Relaxed point defects in Al2Ge2O7 (C2/c)

Each is one defect in a periodic cell, named by the atoms that it adds and removes. Nearby atoms may have rearranged, and its site needn't be the most stable one. Unless it was free, the lattice is the bulk crystal's, which may come from another functional.

One interstitial C atom (Al16CGe16O56, charge -1, atomic moments summing to 0.6 μB), loosely relaxed in r2SCAN:
89
Lattice="-3.7431 0 -9.1062 7.1591 -7.7425 0.0108 -7.1591 -7.7425 -0.0108" pbc="T T T"
Al -9.517 -8.213 -9.106
Al -4.922 -7.085 -8.953
Al 2.081 -7.134 -8.952
Al -1.475 -11.012 -8.912
Al -1.516 -3.27 -8.91
O -5.86 -8.402 -8.393
O -2.542 -4.518 -8.285
O -3.498 -14.756 -8.168
O -2.745 -11.996 -8.247
O 1 -8.302 -8.234
O -3.306 -7.153 -8.166
O 0.182 -11.012 -8.137
O -7.018 -10.939 -8.14
O 1.413 -5.605 -7.961
O -2.462 -1.947 -8.006
O -2.074 -9.482 -7.941
O -5.538 -5.605 -7.947
O -8.215 -7.734 -7.695
Ge -2.697 -13.432 -7.261
Ge -6.177 -9.637 -7.253
Ge 0.941 -9.689 -7.216
Ge -2.55 -5.857 -7.221
C -8.195 -6.584 -7.101
O -0.985 -6.505 -6.779
O -4.631 -10.324 -6.732
O -4.721 -2.602 -6.582
Ge -6.584 -5.833 -6.461
Ge -3.025 -9.671 -6.441
Ge 0.576 -5.798 -6.404
Ge -3.104 -1.943 -6.375
O -3.644 -13.28 -5.724
O -7.086 -9.465 -5.722
O -0.019 -9.476 -5.728
O -3.468 -5.611 -5.721
O -2.254 -10.979 -5.504
O -2.985 -8.236 -5.487
O -5.734 -7.124 -5.533
O 1.354 -7.13 -5.513
O -2.228 -3.21 -5.475
O 0.507 -12.158 -5.449
O 4.124 -8.225 -5.448
O 0.54 -4.387 -5.42
Al -4.106 -7.133 -4.753
Al 2.997 -7.1 -4.751
Al -0.594 -11.012 -4.744
Al -0.56 -3.23 -4.732
Al -3.205 -12.16 -4.36
Al -6.685 -8.31 -4.373
Al 0.413 -8.339 -4.374
Al -3.138 -4.443 -4.367
O -5.033 -8.357 -3.654
O -7.791 -7.165 -3.676
O -0.684 -7.171 -3.707
O -1.538 -12.215 -3.628
O -4.257 -11.037 -3.569
O 2.08 -8.348 -3.616
O -1.486 -4.46 -3.61
O -4.235 -3.329 -3.609
O -0.212 -9.843 -3.391
O 3.358 -5.959 -3.38
O -3.797 -5.934 -3.414
O -0.183 -2.081 -3.372
Ge -0.714 -13.486 -2.697
Ge 2.909 -9.618 -2.679
Ge -0.705 -5.776 -2.703
Ge -4.26 -9.585 -2.631
O 0.836 -12.733 -2.325
O 4.493 -8.958 -2.302
O -2.663 -8.897 -2.343
O 0.87 -5.138 -2.255
Ge -1.116 -9.581 -1.866
Ge 2.462 -5.767 -1.851
Ge -4.766 -5.713 -1.934
Ge -1.09 -1.872 -1.841
O -1.65 -13.669 -1.189
O 2 -9.824 -1.16
O -1.635 -5.958 -1.194
O -5.121 -9.762 -1.098
O -0.226 -8.26 -1.068
O -4.88 -7.195 -1.115
O -1.207 -10.998 -0.894
O 2.504 -7.194 -0.888
O -3.957 -4.502 -0.908
O 3.222 -4.448 -0.941
O -1.189 -3.312 -0.896
O -0.321 -0.58 -0.921
Al -2.301 -12.146 -0.189
Al 1.37 -8.32 -0.203
Al -2.275 -4.465 -0.182

One interstitial C atom (Al16CGe16O56, charge +1, atomic moments summing to 0.8 μB), loosely relaxed in r2SCAN:
89
Lattice="-3.7431 0 -9.1062 7.1591 -7.7425 0.0108 -7.1591 -7.7425 -0.0108" pbc="T T T"
Al -1.537 -3.292 -8.976
Al -1.412 -11.022 -8.921
Al -5.03 -7.118 -8.945
Al 2.096 -7.139 -8.911
O -6.283 -8.185 -8.35
O -2.617 -4.438 -8.256
O -3.397 -14.852 -8.162
O -2.507 -12.158 -8.203
O -7.052 -10.981 -8.197
O 0.99 -8.278 -8.206
O 0.22 -11.003 -8.136
O -3.41 -7.171 -8.11
O 1.368 -5.662 -7.965
O -2.101 -1.756 -7.957
O -2.022 -9.475 -7.924
O -5.633 -5.616 -7.941
Ge -6.463 -9.547 -7.352
Ge -2.542 -13.59 -7.242
Ge 0.992 -9.686 -7.224
Ge -2.635 -5.819 -7.232
O -4.588 -11.438 -6.859
O -8.121 -6.511 -6.867
C -4.597 -10.268 -6.834
O -1.077 -6.513 -6.792
O -4.597 -2.613 -6.834
Ge -6.561 -5.82 -6.433
Ge 0.504 -5.847 -6.416
Ge -3.028 -1.944 -6.431
Ge -2.734 -9.546 -6.31
O -3.41 -13.4 -5.695
O -7.177 -9.472 -5.741
O 0.068 -9.499 -5.698
O -3.563 -5.615 -5.724
O -5.784 -7.171 -5.554
O -2.139 -10.982 -5.471
O 1.36 -7.107 -5.492
O 0.475 -4.409 -5.462
O -2.255 -3.26 -5.518
O 0.583 -12.181 -5.398
O 4.13 -8.276 -5.441
O -2.911 -8.185 -5.309
Al -0.496 -11.035 -4.678
Al -4.164 -7.117 -4.719
Al 3.026 -7.137 -4.734
Al -0.622 -3.28 -4.734
Al -6.749 -8.326 -4.373
Al -3.204 -4.448 -4.372
Al -3.115 -12.218 -4.344
Al 0.434 -8.322 -4.34
O -4.267 -11.038 -3.777
O -7.832 -7.168 -3.687
O -4.312 -3.313 -3.67
O -1.485 -12.2 -3.555
O -5.087 -8.366 -3.638
O 2.083 -8.331 -3.589
O -0.691 -7.204 -3.645
O -1.548 -4.472 -3.605
O -3.828 -5.953 -3.382
O 3.365 -5.966 -3.378
O -0.235 -2.096 -3.405
O -0.183 -9.845 -3.344
Ge -0.699 -13.525 -2.66
Ge -4.308 -9.676 -2.713
Ge 2.855 -9.648 -2.672
Ge -0.727 -5.767 -2.704
O -2.725 -9.05 -2.277
O 4.435 -8.993 -2.269
O 0.854 -5.093 -2.327
O 0.857 -12.835 -2.223
Ge -4.722 -5.767 -1.853
Ge 2.409 -5.785 -1.889
Ge -1.145 -1.907 -1.877
Ge -1.142 -9.677 -1.846
O -1.656 -13.71 -1.172
O -5.267 -9.845 -1.215
O -1.62 -5.953 -1.175
O 1.945 -9.837 -1.143
O -3.9 -4.47 -0.956
O 3.193 -4.457 -0.995
O -0.374 -0.591 -0.959
O -0.364 -8.368 -0.917
O -4.758 -7.203 -0.91
O 2.384 -7.17 -0.873
O -1.136 -3.315 -0.89
O -1.182 -11.045 -0.791
Al -2.335 -12.219 -0.218
Al -5.885 -8.323 -0.219
Al 1.299 -8.327 -0.185
Al -2.246 -4.448 -0.187

One interstitial C atom (Al16CGe16O56, charge +3, atomic moments summing to 0.7 μB), loosely relaxed in r2SCAN:
89
Lattice="-3.7431 0 -9.1062 7.1591 -7.7425 0.0108 -7.1591 -7.7425 -0.0108" pbc="T T T"
Al 2.04 -7.132 -8.991
Al -1.485 -3.284 -9.003
Al -4.993 -7.059 -8.886
Al -1.437 -11.004 -8.791
O -6.477 -7.968 -8.353
C -7.64 -7.432 -8.428
O -3.478 -14.9 -8.257
O -6.926 -10.911 -8.344
O -2.542 -4.397 -8.205
O -2.547 -12.143 -8.106
O 0.229 -10.957 -8.097
O 0.927 -8.162 -8.15
O -3.353 -7.127 -8.136
O 1.492 -5.564 -7.992
O -2.158 -1.816 -8.001
O -2.02 -9.465 -7.889
O -5.565 -5.544 -7.856
Ge -2.64 -13.658 -7.335
O -8.147 -6.883 -7.343
Ge 0.951 -9.604 -7.204
Ge -2.601 -5.801 -7.233
O -4.5 -10.082 -7.068
Ge -6.162 -10.405 -6.86
O -4.643 -2.553 -6.808
O -1.036 -6.417 -6.696
Ge 0.583 -5.838 -6.503
Ge -3.054 -1.916 -6.471
Ge -2.922 -9.642 -6.362
Ge -6.488 -5.558 -6.253
O -3.389 -13.403 -5.756
O 0.544 -4.154 -5.779
O -7.143 -9.469 -5.747
O 0.036 -9.434 -5.691
O -3.531 -5.616 -5.738
O 4.177 -8.173 -5.606
O -2.153 -10.984 -5.494
O -5.789 -7.057 -5.502
O -2.987 -8.257 -5.361
O 1.345 -6.968 -5.397
O -2.316 -3.157 -5.413
O 0.87 -12.01 -5.034
Al 3.065 -7.144 -4.763
Al -0.512 -10.964 -4.669
Al -4.157 -7.149 -4.723
Al -0.643 -3.205 -4.698
Al -3.106 -12.203 -4.4
Al -6.733 -8.264 -4.416
Al -3.106 -4.488 -4.431
Al 0.394 -8.299 -4.332
O -4.316 -11.059 -3.849
O 2.122 -8.474 -3.762
O -7.932 -7.173 -3.797
O -1.436 -4.532 -3.712
O -1.477 -12.201 -3.6
O -5.107 -8.334 -3.599
O -0.698 -7.242 -3.521
O -3.74 -5.959 -3.393
O 3.376 -5.976 -3.421
O -0.215 -2.071 -3.403
O -0.184 -9.804 -3.32
O -4.258 -3.536 -3.311
Ge -4.341 -9.709 -2.766
Ge -0.774 -13.567 -2.722
Ge 2.798 -9.593 -2.592
Ge -0.702 -5.773 -2.642
O 4.418 -9.007 -2.408
O 0.88 -5.072 -2.354
Ge -4.725 -5.031 -2.276
O -2.787 -9.108 -2.215
O 0.818 -13.265 -1.984
Ge 2.417 -5.814 -1.927
Ge -1.186 -1.923 -1.932
Ge -1.173 -9.679 -1.836
O -1.767 -13.762 -1.254
O -5.322 -9.879 -1.267
O 1.882 -9.911 -1.117
O 2.306 -7.32 -1.082
O -1.607 -5.912 -1.121
O -1.082 -11.184 -0.997
O 3.184 -4.506 -0.995
O -0.452 -0.592 -1.028
O -1.203 -3.314 -0.941
O -0.464 -8.422 -0.788
O -3.955 -4.537 -0.789
O -4.549 -7.41 -0.433
Al -2.297 -12.21 -0.329
Al -6.022 -8.455 -0.26
Al 1.245 -8.363 -0.152
Al -2.239 -4.423 -0.113

One interstitial Cu atom (Al16CuGe16O56, charge +1), loosely relaxed in r2SCAN:
89
Lattice="-3.7431 0 -9.1062 7.1591 -7.7425 0.0108 -7.1591 -7.7425 -0.0108" pbc="T T T"
Cu -7.356 -7.703 -9.028
Al -1.476 -11.031 -8.892
Al -4.874 -7.091 -8.881
Al 2.026 -7.126 -8.9
Al -1.48 -3.25 -8.927
O -3.462 -14.881 -8.156
O -2.615 -12.166 -8.24
O -6.969 -10.928 -8.2
O 0.923 -8.254 -8.174
O -2.564 -4.381 -8.184
O 0.181 -11.014 -8.134
O -5.909 -8.298 -8.065
O -3.267 -7.102 -8.143
O -2.156 -1.749 -7.956
O -2.089 -9.514 -7.926
O -5.629 -5.628 -7.908
O 1.443 -5.602 -7.934
Ge -2.63 -13.578 -7.26
Ge 0.945 -9.686 -7.22
Ge -2.55 -5.785 -7.193
Ge -6.125 -9.792 -7.143
O -8.146 -6.46 -6.978
O -4.555 -10.437 -6.774
O -4.628 -2.593 -6.83
O -1.004 -6.454 -6.723
Ge -2.997 -9.696 -6.406
Ge -6.596 -5.795 -6.406
Ge 0.577 -5.777 -6.389
Ge -3.051 -1.942 -6.418
O -3.503 -13.383 -5.725
O -7.127 -9.466 -5.721
O 0.042 -9.492 -5.697
O -3.527 -5.629 -5.71
O -2.216 -11.004 -5.503
O 4.123 -8.256 -5.451
O -5.831 -7.097 -5.471
O 0.546 -4.292 -5.512
O -2.26 -3.233 -5.476
O 0.519 -12.135 -5.416
O -3.051 -8.281 -5.435
O 1.343 -7.071 -5.449
Al -0.589 -11.001 -4.709
Al -4.164 -7.147 -4.744
Al 3.007 -7.148 -4.719
Al -0.601 -3.249 -4.725
Al -3.174 -12.202 -4.381
Al -6.761 -8.316 -4.351
Al 0.383 -8.313 -4.359
Al -3.167 -4.471 -4.363
O -4.279 -11.062 -3.679
O -7.885 -7.188 -3.666
O -1.544 -12.204 -3.59
O -5.097 -8.36 -3.615
O 2.045 -8.384 -3.626
O -0.737 -7.208 -3.627
O -1.506 -4.489 -3.614
O -4.319 -3.418 -3.597
O -0.263 -9.821 -3.366
O -3.797 -5.997 -3.375
O 3.354 -5.969 -3.383
O -0.24 -2.093 -3.377
Ge -0.771 -13.515 -2.684
Ge -4.327 -9.665 -2.687
Ge 2.811 -9.686 -2.694
Ge -0.716 -5.779 -2.672
O 4.393 -9.012 -2.355
O 0.795 -12.79 -2.316
O 0.866 -5.124 -2.28
O -2.778 -9.003 -2.124
Ge 2.446 -5.776 -1.862
Ge -4.795 -5.688 -1.946
Ge -1.219 -1.936 -1.897
Ge -1.142 -9.631 -1.832
O -1.68 -13.694 -1.165
O -5.303 -9.84 -1.192
O 1.948 -9.863 -1.147
O -1.601 -5.968 -1.13
O -5.002 -7.168 -1.002
O -0.502 -0.615 -0.95
O -1.147 -11.051 -0.862
O -0.309 -8.333 -0.929
O 2.463 -7.207 -0.906
O -3.951 -4.534 -0.908
O 3.21 -4.449 -0.946
O -1.2 -3.336 -0.902
Al -2.29 -12.176 -0.202
Al -6.056 -8.381 -0.223
Al 1.363 -8.338 -0.179
Al -2.282 -4.469 -0.162

One interstitial Cu atom (Al16CuGe16O56, charge +3), loosely relaxed in r2SCAN:
89
Lattice="-3.7431 0 -9.1062 7.1591 -7.7425 0.0108 -7.1591 -7.7425 -0.0108" pbc="T T T"
Al -1.475 -3.271 -8.959
Al -1.444 -11.045 -8.891
Al -4.845 -7.138 -8.853
Al 1.99 -7.142 -8.927
Cu -7.488 -7.595 -8.603
O -6.943 -10.9 -8.31
O -3.471 -14.892 -8.218
O -2.584 -12.17 -8.217
O 0.221 -11.025 -8.15
O 0.886 -8.225 -8.143
O -3.229 -7.108 -8.132
O -2.555 -4.35 -8.136
O -5.956 -8.334 -8.003
O 1.454 -5.598 -7.961
O -2.087 -1.714 -7.974
O -2.016 -9.518 -7.909
O -5.62 -5.68 -7.905
Ge -2.672 -13.603 -7.291
Ge 0.948 -9.683 -7.225
Ge -2.552 -5.775 -7.169
Ge -6.142 -9.963 -7.056
O -8.086 -6.5 -7.126
O -4.482 -10.418 -6.923
O -4.602 -2.582 -6.912
O -1.011 -6.386 -6.609
Ge -3.038 -1.938 -6.453
Ge -2.952 -9.694 -6.409
Ge -6.534 -5.806 -6.38
Ge 0.595 -5.723 -6.414
O -3.461 -13.387 -5.735
O 0.073 -9.493 -5.687
O -7.167 -9.418 -5.729
O -3.564 -5.635 -5.703
O 0.565 -4.096 -5.743
O 4.121 -8.201 -5.564
O -2.197 -11.007 -5.5
O -2.29 -3.204 -5.451
O 0.502 -12.139 -5.434
O -3.056 -8.308 -5.404
O -5.822 -7.117 -5.447
O 1.319 -6.962 -5.375
Al -0.581 -10.99 -4.699
Al -4.15 -7.162 -4.716
Al 3.016 -7.152 -4.723
Al -0.618 -3.236 -4.741
Al -3.146 -12.202 -4.384
Al 0.387 -8.302 -4.356
Al -3.168 -4.488 -4.36
Al -6.763 -8.326 -4.329
O -4.272 -11.046 -3.723
O 2.072 -8.428 -3.687
O -7.927 -7.194 -3.724
O -1.466 -4.55 -3.694
O -1.517 -12.21 -3.589
O -5.103 -8.34 -3.554
O -4.348 -3.496 -3.554
O -0.747 -7.295 -3.507
O -0.25 -9.829 -3.355
O 3.372 -5.969 -3.401
O -0.228 -2.112 -3.385
O -3.744 -6.042 -3.339
Ge -0.795 -13.551 -2.691
Ge -4.326 -9.687 -2.678
Ge 2.787 -9.726 -2.708
Ge -0.729 -5.802 -2.654
O 4.383 -9.06 -2.409
O 0.804 -12.948 -2.254
O 0.861 -5.131 -2.326
O -2.807 -9.057 -1.996
Ge 2.437 -5.791 -1.901
Ge -4.751 -5.747 -1.92
Ge -1.24 -1.981 -1.928
Ge -1.141 -9.667 -1.83
O -1.737 -13.739 -1.198
O -5.35 -9.876 -1.217
O 1.952 -9.891 -1.147
O -1.605 -6.023 -1.104
O 2.429 -7.24 -0.968
O 3.187 -4.473 -0.97
O -1.186 -3.408 -0.971
O -0.547 -0.649 -0.972
O -1.1 -11.15 -0.947
O -4.899 -7.229 -0.871
O -3.939 -4.597 -0.864
O -0.331 -8.425 -0.83
Al -2.299 -12.199 -0.253
Al -6.106 -8.446 -0.272
Al 1.387 -8.372 -0.164
Al -2.259 -4.494 -0.154

One interstitial Cu atom (Al16CuGe16O56, charge -1), loosely relaxed in r2SCAN:
89
Lattice="-3.7431 0 -9.1062 7.1591 -7.7425 0.0108 -7.1591 -7.7425 -0.0108" pbc="T T T"
Al -1.499 -3.315 -8.957
Al -1.533 -11.096 -8.881
Al -5.011 -7.139 -8.935
Al 2.093 -7.126 -8.914
O -6.981 -10.976 -8.254
O 0.2 -10.926 -8.283
O 0.873 -8.18 -8.256
O -3.473 -14.936 -8.172
O -2.689 -12.174 -8.189
O -6.164 -8.262 -8.194
O -3.378 -7.135 -8.203
O -2.591 -4.43 -8.197
O 1.429 -5.611 -7.966
O -2.085 -1.793 -7.974
O -2.115 -9.529 -7.917
O -5.622 -5.58 -7.914
Cu -7.738 -7.192 -7.842
Ge -6.187 -9.758 -7.253
Ge 0.933 -9.623 -7.331
Ge -2.286 -13.621 -7.227
Ge -2.618 -5.853 -7.223
O -4.607 -2.513 -7.047
O -4.606 -10.333 -6.828
O -1.044 -6.498 -6.795
Ge -3.05 -1.945 -6.478
Ge -3.017 -9.688 -6.391
Ge 0.55 -5.832 -6.449
O -0.834 -12.515 -6.206
Ge -6.369 -5.488 -6.231
O 0.067 -9.562 -5.784
O -7.168 -9.511 -5.792
O -3.409 -13.428 -5.747
O -3.593 -5.645 -5.748
O -3.089 -8.17 -5.581
O 0.5 -4.358 -5.552
O -5.874 -7.072 -5.488
O 1.337 -7.126 -5.51
O -2.334 -3.279 -5.531
O 4.145 -8.336 -5.412
O -2.308 -10.808 -5.255
O -5.914 -4.255 -5.041
Al -0.465 -11.211 -4.87
Al -4.214 -7.175 -4.75
Al 3.033 -7.139 -4.812
Al -0.671 -3.325 -4.792
Al -3.134 -12.24 -4.398
Al -6.801 -8.363 -4.427
Al 0.408 -8.423 -4.4
Al -3.278 -4.488 -4.382
O -5.128 -8.474 -3.704
O 2.07 -8.421 -3.684
O -7.899 -7.264 -3.675
O -1.541 -4.625 -3.744
O -1.477 -12.284 -3.62
O -4.35 -11.243 -3.594
O -0.702 -7.323 -3.626
O -0.333 -2.14 -3.465
O -0.198 -9.936 -3.448
O -3.861 -6.037 -3.389
O 3.352 -6.033 -3.405
O -4.028 -3.375 -3.326
Ge -0.755 -13.592 -2.685
Ge -4.352 -9.759 -2.722
Ge -0.767 -5.854 -2.727
Ge 2.85 -9.594 -2.607
O -2.769 -9.076 -2.341
O 0.802 -5.177 -2.314
O 0.814 -12.995 -2.169
O 4.391 -8.855 -2.195
Ge -1.158 -9.707 -1.969
Ge 2.393 -5.828 -1.926
Ge -1.232 -1.918 -1.939
Ge -4.747 -5.869 -1.848
O -1.713 -13.752 -1.196
O -5.305 -9.914 -1.216
O -1.678 -6.016 -1.182
O 1.887 -9.894 -1.137
O -1.234 -3.399 -1.059
O -1.217 -11.101 -0.958
O 2.314 -7.287 -1.008
O -0.425 -0.652 -1.003
O -0.421 -8.427 -0.937
O -4.742 -7.355 -0.935
O 3.163 -4.559 -0.937
O -3.991 -4.636 -0.838
Al -2.313 -12.233 -0.247
Al -5.989 -8.37 -0.205
Al 1.254 -8.398 -0.195
Al -2.306 -4.468 -0.209

One interstitial Cu atom (Al16CuGe16O56, atomic moments summing to 0.8 μB), loosely relaxed in r2SCAN:
89
Lattice="-3.7431 0 -9.1062 7.1591 -7.7425 0.0108 -7.1591 -7.7425 -0.0108" pbc="T T T"
Al -1.439 -11.056 -8.896
Al -4.88 -7.078 -8.927
Al 2.043 -7.129 -8.926
Al -1.453 -3.235 -8.932
O -3.465 -14.861 -8.171
O -2.589 -12.16 -8.199
O 0.227 -11.004 -8.165
O -6.945 -10.914 -8.22
O -6.053 -8.225 -8.245
O 0.929 -8.249 -8.208
O -3.262 -7.151 -8.15
Cu -7.641 -6.968 -8.236
O -2.545 -4.363 -8.21
O 1.446 -5.603 -7.951
O -2.039 -9.524 -7.924
O -5.303 -5.515 -7.941
O -2.105 -1.714 -7.943
Ge -6.13 -9.671 -7.251
Ge -2.703 -13.556 -7.186
Ge 0.961 -9.673 -7.24
Ge -2.59 -5.779 -7.237
O -4.555 -10.322 -6.879
O -4.598 -2.564 -6.894
O -1.019 -6.426 -6.79
Ge -6.589 -5.737 -6.511
Ge -2.977 -9.684 -6.416
O -8.425 -6.504 -6.407
Ge 0.563 -5.78 -6.414
Ge -3.041 -1.908 -6.425
O -7.091 -9.446 -5.772
O -3.711 -13.309 -5.727
O 0.043 -9.503 -5.723
O -3.485 -5.621 -5.708
O -2.222 -11.014 -5.509
O -5.804 -7.066 -5.503
O 1.291 -7.102 -5.473
O 0.559 -4.32 -5.501
O -2.243 -3.203 -5.499
O 0.614 -12.131 -5.383
O -3.041 -8.288 -5.414
O 4.034 -8.26 -5.415
Al -4.157 -7.122 -4.76
Al -0.576 -3.235 -4.773
Al -0.564 -11.037 -4.741
Al 2.939 -7.116 -4.717
Al -3.186 -12.202 -4.376
Al -6.732 -8.278 -4.408
Al 0.365 -8.334 -4.37
Al -3.159 -4.448 -4.374
O -4.268 -11.044 -3.667
O -1.491 -4.478 -3.655
O -1.523 -12.24 -3.623
O 2.014 -8.354 -3.593
O -5.09 -8.323 -3.6
O -7.855 -7.243 -3.594
O -0.751 -7.22 -3.649
O -4.285 -3.359 -3.631
O -0.261 -9.843 -3.393
O -3.786 -5.978 -3.382
O 3.358 -5.97 -3.372
O -0.213 -2.081 -3.431
Ge -0.735 -13.526 -2.689
Ge 2.837 -9.652 -2.695
Ge -4.306 -9.633 -2.688
Ge -0.728 -5.78 -2.71
O 4.416 -8.971 -2.341
O 0.861 -5.153 -2.287
O 0.842 -12.878 -2.234
O -2.747 -8.984 -2.18
Ge -1.138 -9.63 -1.857
Ge -4.725 -5.766 -1.894
Ge 2.446 -5.783 -1.854
Ge -1.176 -1.901 -1.943
O -1.675 -13.696 -1.181
O -5.273 -9.831 -1.191
O -1.636 -5.989 -1.192
O 1.976 -9.874 -1.148
O -1.179 -3.33 -0.988
O -0.44 -0.615 -0.956
O -1.142 -11.069 -0.912
O -0.288 -8.351 -0.944
O -4.8 -7.211 -0.884
O 2.469 -7.214 -0.901
O -3.91 -4.535 -0.912
O 3.217 -4.455 -0.948
Al -2.28 -12.176 -0.213
Al -5.983 -8.359 -0.223
Al 1.379 -8.359 -0.18
Al -2.209 -4.462 -0.174

One interstitial Cu atom (Al16CuGe16O56, charge +2, atomic moments summing to 0.9 μB), loosely relaxed in r2SCAN:
89
Lattice="-3.7431 0 -9.1062 7.1591 -7.7425 0.0108 -7.1591 -7.7425 -0.0108" pbc="T T T"
Al -1.455 -11.047 -8.89
Al -4.849 -7.138 -8.876
Al 1.995 -7.146 -8.93
Al -1.474 -3.269 -8.947
Cu -7.513 -7.556 -8.585
O -6.952 -10.921 -8.261
O -3.472 -14.892 -8.209
O -2.6 -12.173 -8.236
O 0.905 -8.262 -8.177
O 0.204 -11.041 -8.132
O -3.247 -7.111 -8.134
O -2.557 -4.361 -8.148
O -5.951 -8.325 -8.045
O 1.45 -5.613 -7.956
O -2.099 -1.716 -7.971
O -2.043 -9.521 -7.917
O -5.644 -5.682 -7.913
Ge -2.679 -13.59 -7.287
Ge 0.953 -9.696 -7.227
Ge -2.545 -5.785 -7.182
Ge -6.116 -9.888 -7.107
O -8.11 -6.478 -7.081
O -4.6 -2.599 -6.904
O -4.504 -10.448 -6.845
O -1.004 -6.442 -6.685
Ge -2.963 -9.705 -6.407
Ge -6.547 -5.801 -6.374
Ge 0.585 -5.76 -6.409
Ge -3.039 -1.945 -6.443
O -3.474 -13.391 -5.729
O 0.077 -9.504 -5.69
O -7.136 -9.448 -5.733
O -3.537 -5.641 -5.703
O 0.551 -4.196 -5.652
O -2.19 -11.02 -5.511
O 4.113 -8.224 -5.533
O -5.811 -7.124 -5.47
O -2.276 -3.217 -5.459
O 0.522 -12.147 -5.405
O -3.051 -8.316 -5.404
O 1.331 -7.021 -5.415
Al -0.579 -10.999 -4.698
Al -4.144 -7.163 -4.726
Al 3.01 -7.157 -4.721
Al -0.606 -3.252 -4.738
Al -3.152 -12.203 -4.38
Al 0.382 -8.31 -4.357
Al -3.168 -4.482 -4.357
Al -6.754 -8.331 -4.339
O -4.258 -11.036 -3.714
O 2.056 -8.408 -3.654
O -7.903 -7.181 -3.742
O -1.525 -12.21 -3.587
O -5.101 -8.338 -3.563
O -0.758 -7.252 -3.587
O -1.487 -4.519 -3.649
O -4.345 -3.467 -3.579
O -0.264 -9.824 -3.359
O -3.766 -6.027 -3.352
O 3.36 -5.968 -3.397
O -0.228 -2.11 -3.388
Ge -0.786 -13.549 -2.696
Ge -4.315 -9.673 -2.678
Ge 2.796 -9.714 -2.707
Ge -0.726 -5.804 -2.666
O 4.392 -9.05 -2.415
O 0.8 -12.918 -2.254
O 0.861 -5.144 -2.311
O -2.795 -9.03 -2.017
Ge 2.44 -5.796 -1.881
Ge -4.764 -5.747 -1.922
Ge -1.235 -1.974 -1.926
Ge -1.14 -9.664 -1.82
O -1.724 -13.734 -1.197
O -5.331 -9.869 -1.209
O 1.964 -9.886 -1.145
O -1.606 -6.013 -1.115
O 3.196 -4.467 -0.963
O -0.531 -0.633 -0.99
O -1.117 -11.12 -0.908
O -0.308 -8.392 -0.877
O -4.908 -7.221 -0.89
O 2.46 -7.229 -0.932
O -3.941 -4.587 -0.879
O -1.194 -3.377 -0.937
Al -6.098 -8.433 -0.273
Al -2.294 -12.198 -0.239
Al 1.387 -8.361 -0.173
Al -2.266 -4.492 -0.16

One interstitial Cl atom (Al16ClGe16O56, charge -1), loosely relaxed in r2SCAN:
89
Lattice="-3.7431 0 -9.1062 7.1591 -7.7425 0.0108 -7.1591 -7.7425 -0.0108" pbc="T T T"
Al -1.508 -11.015 -8.894
Al 2.096 -7.169 -8.902
Al -1.424 -3.235 -8.874
Al -4.936 -7.212 -8.778
Cl -6.989 -8.171 -8.68
O -3.187 -6.895 -8.412
O -2.674 -12.153 -8.294
O -3.397 -14.869 -8.162
O 0.949 -8.278 -8.2
O -6.922 -11.011 -8.106
O 0.153 -11.023 -8.138
O -2.556 -4.246 -8.05
O -2.183 -9.512 -7.964
O -5.659 -5.663 -7.861
O 1.5 -5.647 -7.913
O -2.17 -1.75 -7.944
O -4.757 -8.544 -7.432
Ge -2.661 -13.523 -7.256
Ge 0.927 -9.696 -7.22
Ge -2.538 -5.759 -7.24
Ge -6.016 -9.8 -7.117
O -0.979 -6.456 -6.847
O -8.222 -6.318 -6.767
O -4.656 -2.591 -6.774
O -4.648 -10.785 -6.497
Ge -3.256 -9.63 -6.504
Ge 0.586 -5.808 -6.389
Ge -6.621 -5.719 -6.354
Ge -3.049 -1.969 -6.423
O -3.576 -13.39 -5.742
O -7.094 -9.497 -5.705
O -0.011 -9.448 -5.733
O -3.499 -5.651 -5.741
O -2.312 -10.933 -5.539
O 1.351 -7.133 -5.492
O 0.52 -12.009 -5.437
O -2.989 -8.289 -5.413
O 4.135 -8.279 -5.45
O -5.886 -7.008 -5.385
O 0.483 -4.445 -5.353
O -2.256 -3.234 -5.44
Al -0.69 -10.947 -4.772
Al -4.161 -7.18 -4.779
Al 3.006 -7.168 -4.74
Al -0.596 -3.264 -4.699
Al -3.238 -12.16 -4.452
Al 0.39 -8.329 -4.37
Al -3.157 -4.502 -4.36
Al -6.781 -8.32 -4.345
O -1.587 -12.223 -3.663
O -5.095 -8.453 -3.726
O 2.066 -8.431 -3.67
O -7.878 -7.224 -3.564
O -0.657 -7.174 -3.617
O -1.528 -4.497 -3.552
O -4.28 -3.431 -3.578
O -4.327 -11.186 -3.519
O -0.25 -9.837 -3.396
O -3.829 -5.998 -3.42
O 3.329 -5.983 -3.409
O -0.239 -2.114 -3.348
Ge -0.759 -13.469 -2.704
Ge -4.326 -9.675 -2.707
Ge 2.834 -9.691 -2.69
Ge -0.728 -5.785 -2.601
O 0.782 -12.653 -2.422
O -2.732 -8.998 -2.409
O 4.423 -9.048 -2.319
O 0.843 -5.125 -2.161
Ge -4.849 -5.668 -1.996
Ge -1.177 -9.636 -1.891
Ge 2.445 -5.795 -1.876
Ge -1.192 -1.976 -1.845
O -5.188 -7.17 -1.26
O 1.926 -9.884 -1.175
O -5.214 -9.849 -1.164
O -1.615 -13.703 -1.15
O 2.489 -7.324 -1.071
O -1.639 -6.031 -1.09
O -1.247 -11.046 -0.904
O -0.365 -8.377 -0.937
O -3.99 -4.56 -0.898
O -1.235 -3.405 -0.886
O -0.447 -0.711 -0.862
O 3.199 -4.549 -0.838
Al -2.281 -12.221 -0.16
Al -5.921 -8.341 -0.225
Al 1.331 -8.329 -0.232
Al -2.323 -4.548 -0.159
